Relaxed structures from a DFT study of these cases:
- C on O's site with added F near the interface of amorphous SiO2 on amorphous InGaZnO4 (model 2)
- C on O's site near the interface of amorphous SiO2 on amorphous InGaZnO4 (model 2)

They can include metastable forms and reference structures, such as a clean host or a free molecule. Learned potentials proposed many of the starting structures, and made any amorphous part.

A periodic cell (CGa20In20O149Si35Zn20, charge -2), relaxed in r2SCAN:
245
Lattice="11 0 0 0 11 0 0 0 26.7144" pbc="T T T"
O 7.026 1.44 0.099
In 8.426 5.831 0.122
In 0.043 8.998 0.071
O 3.504 9.022 0.139
Zn 9.034 1.082 0.189
O 7.246 3.966 0.508
Zn 10.703 3.472 0.614
O 6.743 6.992 0.751
O 6.852 9.579 0.949
O 9.778 10.489 0.991
Ga 2.58 10.492 1.109
O 9.736 7.712 1.226
Zn 2.691 7.535 1.258
Zn 6.099 0.37 1.398
O 4.003 6.192 1.633
O 9.506 2.325 1.721
Zn 2.351 2.513 1.733
O 4.27 0.01 1.783
O 1.441 9.161 1.822
O 0.996 3.999 2.002
O 1.638 0.815 2.126
O 9.094 5.25 2.064
Zn 10.737 6.471 2.318
In 8.532 9.147 2.267
Zn 10.582 0.697 2.417
In 7.893 3.359 2.538
In 5.731 6.627 2.578
O 3.694 3.32 2.742
O 1.526 6.775 2.819
O 6.591 1.771 3.126
In 2.876 5.181 3.14
Ga 4.533 10.171 3.438
O 7.505 7.567 3.457
O 6.763 4.978 3.584
O 3.582 8.633 3.583
O 8.944 10.717 3.563
Ga 1.662 8.5 3.67
O 6.342 10.108 3.733
In 0.081 3.627 3.849
Ga 8.504 5.889 3.81
Zn 4.806 2.284 3.883
O 0.153 1.614 4.17
Zn 1.887 0.737 4.265
O 10.129 6.56 4.339
O 3.844 0.565 4.436
Ga 7.332 0.56 4.434
O 9.108 3.977 4.366
O 4.474 6.174 4.381
O 0.966 9.957 4.653
O 1.72 4.468 4.902
Zn 10.087 0.153 5.126
Zn 6.846 8.606 5.115
Ga 5.747 5.06 5.274
O 1.878 7.603 5.389
Ga 3.724 7.598 5.443
O 4.63 3.516 5.456
O 8.562 1.343 5.588
O 4.968 8.953 5.928
Ga 2.845 3.496 6.019
O 6.635 6.686 6.064
O 6.109 0.945 6.179
O 2.373 1.709 6.245
In 0.075 6.613 6.239
O 8.077 9.593 6.215
In 8.98 3.217 6.408
O 6.996 4.184 6.415
In 4.249 0.044 6.48
Ga 0.976 9.54 6.567
O 10.925 0.123 6.878
O 4.019 6.6 7.047
O 9.442 5.269 7.145
Zn 6.098 2.642 7.25
Zn 7.782 0.33 7.281
O 10.89 3.076 7.308
Ga 7.649 5.78 7.335
O 2.657 9.915 7.252
Ga 0.884 1.552 7.394
Zn 5.567 7.748 7.483
C 10.834 8.332 7.518
Ga 8.997 8.832 7.633
O 2.969 3.959 7.776
O 8.008 2.192 8.113
O 1.157 5.924 8.235
Ga 2.989 5.755 8.282
O 8.016 7.402 8.396
O 4.399 0.621 8.583
Zn 10.851 4.543 8.589
Zn 3.313 2.41 8.867
O 8.232 10.114 8.874
O 5.425 3.042 9.015
O 5.331 8.738 9.043
O 1.595 1.424 9.098
O 7.102 5.206 9.075
Ga 0.582 7.708 9.21
In 3.479 9.715 9.162
O 2.468 7.864 9.709
Ga 8.554 2.614 9.804
O 4.066 5.719 9.821
Ga 8.62 6.127 9.784
Ga 5.574 4.633 9.939
O 9.411 4.276 10.094
Zn 9.677 10.533 10.12
O 9.932 1.442 10.162
O 10.368 6.669 10.223
In 6.934 8.932 10.307
In 5.29 1.363 10.397
Ga 0.635 1.99 10.549
O 0.071 9.24 10.597
O 3.69 2.655 10.839
O 1.039 3.783 10.893
O 7.322 2.113 11.129
Ga 3.607 7.123 11.124
O 3.362 10.587 11.053
O 7.915 7.137 11.174
O 5.966 10.64 11.348
Zn 10.654 4.959 11.643
O 8.533 9.749 11.632
Ga 2.742 3.923 11.667
O 5.89 4.769 11.764
O 5.287 7.872 11.82
In 1.51 10.084 11.83
O 0.883 1.104 12.132
In 9.726 8.039 12.131
O 2.937 5.707 12.235
O 2.741 8.288 12.43
In 7.51 0.373 12.539
Zn 6.953 3.421 12.643
In 4.386 9.693 12.725
In 6.715 6.455 12.758
O 10.761 6.382 12.881
Zn 1.409 7.158 13.296
O 6.178 1.918 13.538
O 2.667 3.435 13.459
O 0.331 9.056 13.501
O 10.341 3.493 13.627
O 8.057 4.77 13.558
O 8.194 7.625 13.821
O 8.956 0.742 13.881
In 0.946 2.187 13.874
O 2.452 10.569 13.862
In 3.467 5.163 14.232
O 5.63 10.538 14.175
O 5.286 6.285 14.41
Si 9.185 4.128 14.564
Si 1.176 9.934 14.594
Si 5.611 1.045 14.782
O 0.173 0.14 15.064
O 2.194 6.58 15.144
Si 9.531 0.026 15.171
O 4.152 1.562 15.262
Si 8.208 8.138 15.342
O 8.987 9.536 15.39
O 8.297 3.081 15.457
O 1.635 2.539 15.741
Si 5.34 7.279 15.718
O 4.08 8.295 15.683
O 9.866 5.04 15.759
O 6.645 8.18 15.816
O 1.529 9.039 15.898
O 6.59 1.194 16.085
Si 3.163 2.48 16.124
Si 2.573 7.837 16.112
O 3.896 4.043 16.154
O 9.182 0.827 16.528
Si 7.987 1.904 16.504
O 8.903 7.272 16.509
O 5.148 6.254 16.967
Si 9.413 5.864 17.073
Si 4.667 4.789 17.429
O 3.183 2.018 17.666
O 2.611 7.515 17.685
O 5.918 3.924 17.898
O 8.241 5.116 17.912
O 7.98 2.466 18.024
O 10.574 6.178 18.168
O 0.772 0.805 18.394
Si 7.412 3.879 18.527
O 3.647 4.893 18.657
Si 2.034 1.808 18.768
Si 2.597 7.939 19.239
O 9.9 9.787 19.245
O 1.398 3.212 19.256
Si 10.877 0.075 19.547
O 3.017 9.477 19.482
Si 10.87 6.565 19.717
O 1.133 7.567 19.792
O 2.913 1.116 19.948
O 7.403 3.921 20.14
O 3.641 7.064 20.092
Si 3.813 5.469 20.169
O 9.936 1.157 20.325
O 9.696 7.441 20.434
O 0.154 5.174 20.52
Si 2.582 10.648 20.527
Si 9.308 9.009 20.591
O 0.984 10.55 20.624
Si 1.273 4.001 20.665
O 5.278 5.261 20.739
O 7.716 9.071 20.948
O 2.68 4.725 21.04
Si 6.513 4.465 21.384
O 7.775 0.56 21.845
Si 9.399 0.615 21.767
O 0.992 2.864 21.777
O 9.841 10.007 21.812
O 3.228 10.539 21.971
O 5.882 3.236 22.218
Si 7.259 10.035 22.209
O 7.345 5.479 22.291
O 5.67 9.871 22.313
O 10.032 1.539 22.92
Si 4.427 10.613 23.03
Si 0.466 2.266 23.18
O 4.935 1.095 23.398
O 9.646 5.043 23.405
O 8.795 7.452 23.363
Si 8.278 5.917 23.544
Si 5.343 2.637 23.605
O 7.892 9.796 23.687
O 1.383 1.203 24.001
O 3.977 3.36 24.15
O 0.471 3.486 24.213
O 0.986 5.997 24.267
Si 8.888 8.71 24.39
O 3.876 9.897 24.35
Si 10.801 4.91 24.509
O 6.514 2.857 24.71
O 3.281 7.33 24.793
O 10.345 9.168 24.831
O 7.591 5.684 24.952
Si 2.107 6.366 25.383
Si 4.02 8.664 25.382
O 5.613 8.403 25.475
Si 1.229 1.242 25.641
Si 3.49 3.5 25.694
O 8.162 8.281 25.791
O 2.791 4.942 25.889
O 10.253 4.907 26.048
O 10.799 1.797 26.157
O 2.397 2.348 26.202
O 1.573 10.789 26.244
Si 6.413 2.899 26.341
O 4.799 3.141 26.61
O 1.342 7.145 26.566
Si 6.76 8.362 26.588

A periodic cell (CGa20In20O149Si35Zn20, charge +3, net moment 1 μB), relaxed in r2SCAN:
245
Lattice="11 0 0 0 11 0 0 0 26.7144" pbc="T T T"
In 8.424 5.745 0.038
O 3.516 8.993 0.145
Zn 9.038 1.1 0.174
O 7.012 1.42 0.197
Zn 10.804 3.464 0.52
O 7.258 3.913 0.543
O 6.733 6.852 0.706
Zn 5.875 0.105 0.906
O 6.758 9.415 0.881
O 9.734 10.481 0.937
Ga 2.544 10.445 1.08
Zn 2.673 7.498 1.183
O 9.738 7.744 1.218
Zn 2.464 2.431 1.657
O 3.947 6.177 1.674
O 1.425 9.112 1.812
O 4.224 10.994 1.785
O 9.667 2.383 1.863
O 1.111 3.982 1.947
O 9.124 5.27 2.053
O 1.627 0.775 2.18
Zn 10.755 6.482 2.203
In 8.477 9.154 2.175
Zn 10.591 0.577 2.38
In 7.926 3.391 2.537
In 5.744 6.565 2.518
O 3.54 3.198 3.015
O 1.47 6.74 2.973
In 2.822 5.12 3.094
O 6.675 1.977 3.403
O 7.462 7.593 3.394
Ga 4.567 10.216 3.45
O 8.952 10.739 3.468
In 0.006 3.323 3.565
O 6.808 5.019 3.614
Ga 1.604 8.516 3.581
Ga 8.527 5.968 3.744
O 3.493 8.722 3.762
O 6.362 10.151 3.769
Zn 4.885 2.328 4.029
Zn 1.948 0.755 4.249
Ga 7.425 0.594 4.389
O 0.174 1.458 4.357
O 9.246 4.026 4.377
O 4.484 6.164 4.379
O 10.038 6.798 4.371
O 3.869 0.571 4.502
O 0.913 9.873 4.742
O 1.56 4.457 4.982
Zn 6.907 8.612 5.056
Zn 10.062 10.875 5.108
Ga 5.805 5.11 5.295
Ga 3.813 7.616 5.383
O 4.629 3.591 5.646
O 1.822 7.543 5.57
O 8.679 1.207 5.68
In 0.283 5.995 5.789
O 5.063 8.954 5.954
O 8.37 9.532 5.979
Ga 2.801 3.508 6.067
O 6.691 6.732 6.143
O 6.172 1.007 6.237
O 2.389 1.702 6.342
In 9.077 3.154 6.338
O 7.134 4.229 6.361
Ga 1.371 9.14 6.409
In 4.367 0.042 6.511
O 9.679 5.215 7.012
O 3.993 6.643 7.021
Zn 6.107 2.772 7.216
Zn 7.756 0.481 7.336
Ga 7.86 5.788 7.256
O 2.774 9.889 7.295
O 10.803 10.974 7.287
O 10.894 2.96 7.446
Ga 0.959 1.504 7.511
Zn 5.572 7.717 7.496
Ga 8.94 8.939 7.562
C 10.945 9.697 7.738
O 2.68 4.054 7.838
O 8.028 2.345 8.129
O 1.089 6.245 8.196
O 8.593 7.315 8.235
Ga 2.985 5.829 8.272
O 4.483 0.683 8.619
Zn 10.964 4.548 8.573
O 8.15 10.155 8.776
Zn 3.358 2.505 8.877
O 5.38 3.21 8.953
O 7.172 5.436 9.011
O 5.416 8.714 9.056
O 0.199 9.552 9.071
O 1.707 1.361 9.175
In 3.628 9.816 9.237
Ga 0.772 7.657 9.416
Ga 8.606 2.803 9.796
O 4.071 5.839 9.793
Ga 8.73 6.269 9.846
O 2.513 8.025 9.837
Ga 5.644 4.798 9.862
O 9.977 1.592 10.105
O 9.508 4.497 10.099
Zn 9.513 10.757 10.059
In 5.388 1.513 10.416
O 10.355 7.206 10.392
In 6.903 8.997 10.438
Ga 0.703 2.042 10.545
O 3.696 2.676 10.835
O 1.048 3.854 10.835
O 7.385 2.231 11.098
Ga 3.662 7.154 11.213
O 7.871 7.201 11.185
O 3.487 10.592 11.155
O 6.064 10.74 11.319
O 8.703 9.807 11.544
Ga 2.759 3.958 11.664
O 5.92 4.826 11.683
Zn 10.619 4.742 11.95
O 5.301 7.954 11.877
In 1.657 10.216 11.929
O 0.854 1.127 12.119
O 2.985 5.723 12.264
In 9.622 8.015 12.369
O 2.722 8.303 12.487
In 7.524 0.435 12.59
Zn 6.941 3.479 12.648
In 6.679 6.447 12.799
O 10.774 6.367 12.915
In 4.388 9.657 12.928
Zn 1.478 7.022 13.296
O 0.275 9.218 13.261
O 2.575 3.435 13.414
O 6.144 1.974 13.495
O 8.089 4.815 13.499
O 10.335 3.539 13.594
O 9.023 0.79 13.837
O 8.111 7.649 13.85
In 0.913 2.165 13.931
O 2.426 10.562 13.927
O 5.72 10.601 14.162
In 3.467 5.052 14.322
O 5.256 6.254 14.398
Si 9.17 4.18 14.575
Si 1.095 9.903 14.561
Si 5.602 1.119 14.781
O 0.142 0.113 15.078
O 2.167 6.463 15.144
Si 9.493 0.053 15.172
O 4.109 1.549 15.219
O 8.909 9.568 15.301
O 8.303 3.091 15.401
Si 8.12 8.175 15.393
O 3.977 8.269 15.568
O 9.831 5.11 15.736
Si 5.256 7.267 15.71
O 1.349 8.847 15.73
O 1.625 2.543 15.751
O 6.547 8.197 15.802
O 6.568 1.29 16.068
Si 2.495 7.763 16.086
Si 3.145 2.424 16.173
O 3.891 3.978 16.178
O 9.139 0.85 16.51
Si 7.977 1.964 16.514
O 8.853 7.319 16.516
O 5.027 6.252 16.941
Si 9.391 5.912 17.09
Si 4.631 4.772 17.46
O 3.152 1.922 17.684
O 2.559 7.574 17.66
O 5.922 3.957 17.883
O 8.216 5.162 17.905
O 8.005 2.53 18.011
O 10.573 6.217 18.14
O 0.735 0.769 18.412
Si 7.405 3.922 18.543
O 3.595 4.845 18.661
Si 1.997 1.761 18.808
O 1.376 3.183 19.248
Si 2.571 7.932 19.249
O 9.856 9.766 19.243
O 2.985 9.464 19.517
Si 10.833 0.046 19.569
Si 10.842 6.553 19.718
O 1.122 7.526 19.807
O 2.869 1.091 19.997
O 3.644 7.038 20.038
O 7.384 3.926 20.144
Si 3.756 5.443 20.176
O 9.888 1.126 20.347
O 9.657 7.417 20.422
O 0.08 5.135 20.484
Si 1.215 3.983 20.649
Si 9.257 8.98 20.581
Si 2.529 10.62 20.568
O 0.931 10.52 20.651
O 5.208 5.185 20.751
O 7.66 9.04 20.925
O 2.6 4.738 21.042
Si 6.476 4.445 21.384
Si 9.353 0.573 21.784
O 0.942 2.851 21.775
O 9.777 9.96 21.825
O 7.73 0.526 21.887
O 3.142 10.518 22.032
Si 7.195 9.996 22.181
O 5.911 3.209 22.259
O 7.295 5.494 22.263
O 5.603 9.855 22.282
O 10.011 1.478 22.95
Si 4.387 10.595 23.027
Si 0.436 2.222 23.161
O 4.902 1.069 23.434
O 9.591 4.938 23.387
O 8.837 7.374 23.356
Si 8.249 5.863 23.501
Si 5.339 2.598 23.615
O 7.784 9.692 23.677
O 1.371 1.172 24.008
O 3.983 3.343 24.182
O 0.457 3.425 24.237
O 0.923 5.964 24.261
Si 8.849 8.661 24.331
O 3.889 9.89 24.392
Si 10.763 4.847 24.462
O 6.482 2.788 24.771
O 3.181 7.311 24.804
O 10.283 9.198 24.783
O 7.547 5.621 24.912
Si 2.036 6.315 25.374
O 5.557 8.24 25.431
Si 3.986 8.613 25.351
Si 1.212 1.208 25.624
Si 3.474 3.482 25.7
O 8.161 8.181 25.763
O 2.735 4.905 25.915
O 10.244 4.869 26.031
O 10.795 1.768 26.2
O 2.399 2.294 26.244
O 1.522 10.751 26.262
Si 6.376 2.872 26.38
Si 6.731 8.195 26.498
O 1.279 7.08 26.6
O 4.763 3.136 26.685
In 10.981 8.975 26.686

A periodic cell (CGa20In20O149Si35Zn20, charge +3, net moment 1 μB), relaxed in r2SCAN:
245
Lattice="11 0 0 0 11 0 0 0 26.7144" pbc="T T T"
In 8.388 5.634 0.035
O 6.997 1.302 0.069
O 3.522 9.007 0.17
O 7.346 3.767 0.554
Zn 10.791 3.487 0.692
O 6.757 6.799 0.708
O 9.616 10.467 0.779
Zn 5.851 0.043 0.896
O 6.748 9.362 0.905
Ga 2.556 10.458 1.111
Zn 2.712 7.495 1.215
O 9.8 7.812 1.344
Zn 2.476 2.492 1.694
O 4.013 6.178 1.667
O 4.203 0.053 1.808
O 1.384 9.199 1.828
Zn 10.55 0.591 2.048
O 9.146 5.282 2.049
O 1.151 4.025 2.073
O 9.888 2.442 2.17
Zn 10.8 6.467 2.244
In 8.477 9.192 2.213
O 1.534 0.864 2.264
In 5.793 6.601 2.538
In 8.05 3.402 2.632
O 1.56 6.802 2.891
O 3.592 3.231 3.019
In 2.88 5.165 3.124
O 6.727 2.024 3.413
O 7.514 7.636 3.428
O 9.045 10.832 3.413
Ga 4.62 10.273 3.489
O 6.893 5.072 3.622
Ga 1.6 8.548 3.578
O 3.5 8.806 3.722
O 6.437 10.213 3.713
In 0.169 3.313 3.791
Ga 8.608 6.011 3.769
Zn 4.944 2.414 4.063
Zn 2.028 0.756 4.18
O 9.348 4.071 4.436
O 4.55 6.273 4.364
O 10.145 6.8 4.382
O 3.912 0.638 4.518
Ga 7.444 0.661 4.462
O 0.922 9.999 4.694
Zn 10.226 0.161 4.891
O 1.66 4.601 5.04
O 0.586 1.677 5.125
Zn 6.907 8.668 5.064
Ga 5.899 5.219 5.283
Ga 3.834 7.718 5.352
O 1.812 7.67 5.481
O 4.741 3.761 5.604
O 8.806 1.27 5.658
O 5.07 9.068 5.917
In 0.293 6.062 5.958
O 8.246 9.623 6.094
O 6.259 1.081 6.154
Ga 2.99 3.846 6.177
O 6.711 6.802 6.152
In 9.109 3.252 6.416
O 7.188 4.294 6.352
Ga 1.424 9.244 6.351
In 4.403 0.191 6.55
O 2.867 2.019 6.602
O 3.951 6.779 6.984
O 9.633 5.316 7.081
Ga 1.112 1.831 7.176
Zn 6.173 2.844 7.21
Ga 7.849 5.845 7.302
O 2.744 10.009 7.269
Zn 7.792 0.527 7.356
C 10.76 9.844 7.447
O 10.727 0.042 7.452
O 10.947 3.168 7.457
Zn 5.575 7.775 7.469
Ga 8.749 8.991 7.691
O 2.664 4.374 7.909
O 8.036 2.368 8.111
O 0.957 6.455 8.082
O 8.475 7.371 8.347
Ga 2.942 6.18 8.38
O 4.619 0.552 8.609
Zn 3.317 2.635 8.783
Zn 0.064 4.635 8.76
O 1.658 1.476 8.932
O 5.331 3.183 8.895
O 8.131 10.249 8.881
O 7.169 5.367 9.008
O 5.426 8.655 9.079
In 3.636 9.754 9.199
Ga 0.686 7.772 9.512
O 2.571 7.801 9.595
Ga 8.58 2.709 9.832
O 4.172 5.872 9.791
Ga 5.636 4.742 9.861
Ga 8.688 6.165 9.892
O 0.326 9.563 9.949
O 9.94 1.502 10.079
O 9.44 4.394 10.165
Zn 9.608 10.611 10.208
In 5.305 1.455 10.398
Ga 0.681 2.003 10.387
O 10.357 6.952 10.395
In 6.852 8.937 10.523
O 3.64 2.668 10.749
O 1.004 3.861 10.703
O 7.306 2.147 11.079
O 3.374 10.576 11.051
Ga 3.714 7.093 11.207
O 7.843 7.118 11.219
O 5.946 10.687 11.354
Ga 2.695 3.924 11.609
O 8.589 9.713 11.627
O 5.913 4.758 11.683
In 1.467 10.132 11.693
Zn 10.562 4.679 11.944
O 5.289 7.932 11.929
O 0.873 1.139 11.992
O 2.977 5.673 12.231
O 2.643 8.26 12.291
In 9.591 7.921 12.379
In 7.426 0.357 12.615
Zn 6.925 3.406 12.643
In 6.656 6.374 12.828
In 4.269 9.708 12.828
O 10.753 6.286 12.943
Zn 1.455 7.004 13.211
O 0.233 9.127 13.22
O 2.535 3.392 13.355
O 6.088 1.937 13.511
O 8.073 4.743 13.495
O 10.321 3.476 13.59
O 8.957 0.748 13.814
In 0.905 2.078 13.845
O 2.373 10.526 13.763
O 8.103 7.547 13.883
O 5.636 10.554 14.147
In 3.411 5.009 14.287
O 5.223 6.187 14.406
Si 1.074 9.862 14.449
Si 9.16 4.118 14.57
Si 5.558 1.062 14.788
O 0.117 0.075 14.975
Si 9.47 0.003 15.129
O 2.141 6.461 15.085
O 4.072 1.497 15.245
O 8.886 9.518 15.281
O 8.285 3.037 15.402
Si 8.109 8.117 15.404
O 3.97 8.235 15.559
O 1.58 2.483 15.688
O 9.803 5.06 15.738
Si 5.232 7.218 15.704
O 1.368 8.869 15.669
O 6.538 8.126 15.82
Si 2.473 7.752 16.036
O 6.553 1.213 16.058
Si 3.084 2.388 16.154
O 3.82 3.949 16.162
O 9.139 0.793 16.482
Si 7.963 1.894 16.495
O 8.859 7.289 16.544
O 4.98 6.213 16.944
Si 9.364 5.859 17.089
Si 4.595 4.722 17.434
O 2.494 7.552 17.617
O 3.085 1.918 17.678
O 5.89 3.89 17.82
O 8.174 5.11 17.887
O 7.978 2.463 17.997
O 10.53 6.139 18.171
O 0.696 0.755 18.439
Si 7.364 3.86 18.501
O 3.602 4.777 18.676
Si 1.963 1.744 18.822
Si 2.533 7.905 19.203
O 1.345 3.159 19.29
O 9.827 9.752 19.285
O 2.948 9.436 19.492
Si 10.812 0.027 19.6
Si 10.818 6.518 19.73
O 1.092 7.502 19.788
O 2.849 1.062 19.997
O 3.614 7.013 19.985
O 7.316 3.874 20.107
Si 3.752 5.426 20.165
O 9.882 1.107 20.401
O 9.644 7.391 20.45
O 0.074 5.122 20.535
Si 9.249 8.952 20.617
Si 2.517 10.585 20.558
Si 1.212 3.972 20.681
O 0.919 10.494 20.674
O 5.202 5.223 20.781
O 7.656 9.014 20.983
O 2.605 4.723 21.054
Si 6.457 4.423 21.362
Si 9.355 0.543 21.832
O 0.946 2.847 21.826
O 9.774 9.93 21.87
O 7.733 0.502 21.958
O 3.153 10.471 22.017
O 5.864 3.202 22.247
O 7.343 5.42 22.246
Si 7.202 9.968 22.238
O 5.613 9.824 22.349
O 10.013 1.45 23.006
Si 4.373 10.576 23.038
Si 0.44 2.205 23.199
O 4.87 1.06 23.43
O 8.832 7.33 23.372
O 9.607 4.899 23.455
Si 8.254 5.812 23.506
Si 5.315 2.588 23.607
O 7.802 9.663 23.737
O 1.359 1.153 24.069
O 3.967 3.326 24.209
O 0.466 3.386 24.302
O 0.934 5.93 24.319
Si 8.867 8.609 24.355
O 3.876 9.886 24.416
Si 10.778 4.812 24.529
O 6.48 2.781 24.748
O 3.192 7.308 24.835
O 10.303 9.154 24.801
O 7.52 5.575 24.907
Si 2.057 6.307 25.412
Si 3.995 8.612 25.376
O 5.568 8.235 25.458
Si 1.189 1.246 25.679
Si 3.491 3.479 25.733
O 8.192 8.125 25.793
O 2.774 4.909 25.96
O 10.259 4.826 26.099
O 10.746 1.77 26.282
O 2.377 2.326 26.301
O 1.505 10.802 26.34
Si 6.396 2.808 26.362
Zn 8.941 0.923 26.484
Si 6.753 8.15 26.513
O 1.302 7.079 26.633
O 4.792 3.1 26.693
In 10.989 8.923 26.71

A periodic cell (CGa20In20O149Si35Zn20, charge +4), relaxed in r2SCAN:
245
Lattice="11 0 0 0 11 0 0 0 26.7144" pbc="T T T"
In 10.928 9.086 0.006
O 1.27 6.885 0.062
O 3.576 9.073 0.132
Zn 8.985 1.133 0.16
O 6.983 1.345 0.222
Zn 10.796 3.415 0.479
O 7.231 3.836 0.561
O 6.667 6.782 0.651
O 6.77 9.367 0.841
Zn 5.844 0.018 0.916
O 9.693 10.554 0.958
Zn 2.761 7.616 1.141
Ga 2.541 10.483 1.096
O 9.858 7.872 1.342
Zn 2.499 2.445 1.632
Zn 10.973 6.323 1.622
O 3.87 6.219 1.696
O 4.208 0.011 1.823
O 1.492 9.075 1.805
O 9.676 2.415 1.86
O 1.111 4.036 1.868
O 9.141 5.348 1.95
O 1.615 0.803 2.166
In 8.475 9.208 2.18
Zn 10.558 0.611 2.406
In 5.707 6.572 2.488
In 7.983 3.462 2.592
O 3.525 3.23 3.011
In 2.772 5.156 3.104
O 1.196 6.644 3.186
O 7.369 7.687 3.285
O 6.718 2.066 3.466
In 0.091 3.284 3.513
Ga 4.544 10.203 3.483
O 8.929 10.774 3.499
O 6.881 5.105 3.576
Ga 8.568 6.178 3.561
Ga 1.539 8.464 3.576
O 3.454 8.698 3.758
O 6.348 10.212 3.759
Zn 4.891 2.353 4.002
Zn 1.963 0.74 4.258
O 0.187 1.434 4.341
O 9.417 4.121 4.34
Ga 7.41 0.644 4.443
O 4.513 6.169 4.359
O 3.878 0.581 4.522
O 9.69 7.079 4.639
O 0.922 9.859 4.75
O 1.592 4.433 4.942
Zn 6.899 8.629 4.999
Zn 10.068 10.857 5.098
Ga 5.872 5.157 5.261
In 0.196 6.008 5.421
Ga 3.816 7.604 5.375
O 4.681 3.625 5.63
O 1.833 7.514 5.611
O 8.74 1.242 5.701
O 5.069 8.952 5.927
Ga 2.854 3.533 6.044
O 8.335 9.585 5.986
O 6.214 1.052 6.223
O 6.724 6.8 6.16
O 2.399 1.729 6.312
In 9.14 3.212 6.285
O 7.202 4.282 6.3
Ga 1.464 9.129 6.404
In 4.43 0.044 6.524
O 9.766 5.236 6.946
O 4.007 6.617 7.006
Zn 6.126 2.869 7.186
Ga 7.966 5.838 7.18
O 2.861 9.88 7.331
O 10.813 0.023 7.367
Zn 7.801 0.637 7.375
Ga 1.012 1.606 7.511
O 10.892 2.985 7.479
Zn 5.537 7.701 7.514
Ga 8.437 8.934 7.61
O 2.709 4.037 7.823
C 0.221 9.867 7.752
O 8.045 2.466 8.117
O 8.805 7.321 8.183
Ga 3.014 5.802 8.276
O 1.183 6.236 8.396
Zn 10.983 4.636 8.501
O 4.526 0.751 8.615
O 8.073 10.263 8.788
Zn 3.388 2.506 8.872
O 5.404 3.32 8.926
O 7.178 5.578 8.938
O 5.459 8.764 9.04
O 0.023 9.492 8.954
O 1.729 1.309 9.164
In 3.694 9.909 9.31
Ga 0.771 7.636 9.503
Ga 8.659 2.868 9.787
Ga 5.677 4.911 9.834
O 4.099 5.986 9.787
Ga 8.73 6.317 9.849
O 9.983 1.597 10.076
O 9.531 4.562 10.072
O 2.388 8.273 10.063
Zn 9.409 10.803 10.123
In 5.482 1.632 10.389
O 10.312 7.289 10.442
Ga 0.717 1.986 10.547
In 6.798 8.998 10.592
O 3.725 2.681 10.806
O 1.048 3.787 10.87
O 7.445 2.312 11.094
O 7.837 7.205 11.193
O 6.127 10.86 11.245
Ga 3.64 7.183 11.295
O 3.566 10.547 11.276
O 8.661 9.799 11.577
Ga 2.759 3.916 11.669
O 5.943 4.854 11.652
Zn 10.629 4.717 11.944
O 5.291 7.996 11.949
In 1.696 10.101 11.904
O 0.864 1.028 12.094
O 2.984 5.682 12.256
In 9.609 8.015 12.399
In 7.499 0.453 12.632
Zn 6.973 3.506 12.639
O 2.74 8.224 12.654
In 6.687 6.432 12.826
O 10.751 6.339 12.918
O 0.267 9.199 13.243
In 4.308 9.607 13.158
O 2.599 3.378 13.41
Zn 1.441 6.95 13.367
O 6.142 2.024 13.504
O 8.116 4.821 13.5
O 10.355 3.522 13.588
O 9.036 0.792 13.836
In 0.914 2.108 13.894
O 8.101 7.64 13.863
O 2.41 10.539 13.953
O 5.767 10.638 14.15
In 3.471 5.004 14.319
O 5.255 6.218 14.401
Si 9.199 4.177 14.573
Si 1.071 9.867 14.557
Si 5.613 1.156 14.786
O 0.131 0.074 15.087
Si 9.485 0.044 15.176
O 4.104 1.517 15.219
O 2.177 6.397 15.18
O 8.874 9.569 15.293
O 8.331 3.088 15.394
Si 8.106 8.168 15.406
O 3.969 8.249 15.534
O 1.608 2.502 15.72
O 9.846 5.117 15.732
Si 5.245 7.232 15.711
O 1.326 8.782 15.7
O 6.53 8.171 15.807
O 6.571 1.322 16.073
Si 2.489 7.726 16.084
Si 3.122 2.391 16.162
O 3.875 3.942 16.175
O 9.136 0.837 16.514
Si 7.995 1.97 16.511
O 8.859 7.323 16.521
O 4.986 6.23 16.939
Si 9.394 5.91 17.087
Si 4.616 4.739 17.456
O 3.119 1.894 17.672
O 2.57 7.572 17.657
O 5.925 3.942 17.853
O 8.206 5.168 17.891
O 8.03 2.536 18.004
O 10.573 6.206 18.142
O 0.701 0.754 18.412
Si 7.405 3.919 18.522
O 3.591 4.802 18.665
Si 1.966 1.744 18.798
O 1.35 3.168 19.239
Si 2.577 7.911 19.25
O 9.835 9.744 19.254
O 2.983 9.444 19.516
Si 10.809 0.027 19.574
Si 10.841 6.534 19.72
O 1.13 7.496 19.807
O 2.842 1.079 19.986
O 3.651 7.008 20.028
O 7.367 3.898 20.12
Si 3.743 5.412 20.176
O 9.864 1.099 20.365
O 9.665 7.396 20.436
O 0.059 5.114 20.487
Si 1.195 3.963 20.641
Si 9.255 8.953 20.594
O 0.917 10.495 20.646
Si 2.514 10.605 20.552
O 5.181 5.135 20.775
O 7.66 8.997 20.945
O 2.576 4.721 21.039
Si 6.481 4.425 21.365
Si 9.337 0.543 21.802
O 0.924 2.83 21.771
O 9.77 9.932 21.845
O 7.716 0.48 21.929
O 3.14 10.514 22.011
O 7.335 5.51 22.171
Si 7.19 9.944 22.201
O 5.975 3.201 22.291
O 5.598 9.793 22.288
O 9.991 1.463 22.963
Si 4.385 10.565 22.999
Si 0.421 2.201 23.154
O 4.927 1.028 23.412
O 9.596 4.898 23.372
Si 8.256 5.834 23.437
O 8.886 7.331 23.358
Si 5.37 2.553 23.612
O 7.767 9.62 23.704
O 1.352 1.138 23.997
O 4.002 3.285 24.177
O 0.466 3.405 24.24
O 0.91 5.952 24.341
Si 8.858 8.609 24.34
O 3.854 9.853 24.352
Si 10.754 4.82 24.459
O 6.485 2.719 24.802
O 7.477 5.557 24.805
O 10.274 9.187 24.805
O 3.123 7.298 24.947
Si 3.992 8.614 25.342
O 5.56 8.223 25.395
Si 2.027 6.228 25.467
Si 1.183 1.17 25.606
Si 3.476 3.399 25.684
O 8.183 8.069 25.769
O 2.755 4.822 25.926
O 10.2 4.842 26.025
O 10.765 1.736 26.174
O 2.385 2.231 26.23
O 1.482 10.718 26.275
Si 6.349 2.785 26.405
Si 6.732 8.144 26.469
O 4.738 3.047 26.701
In 8.291 5.609 26.654
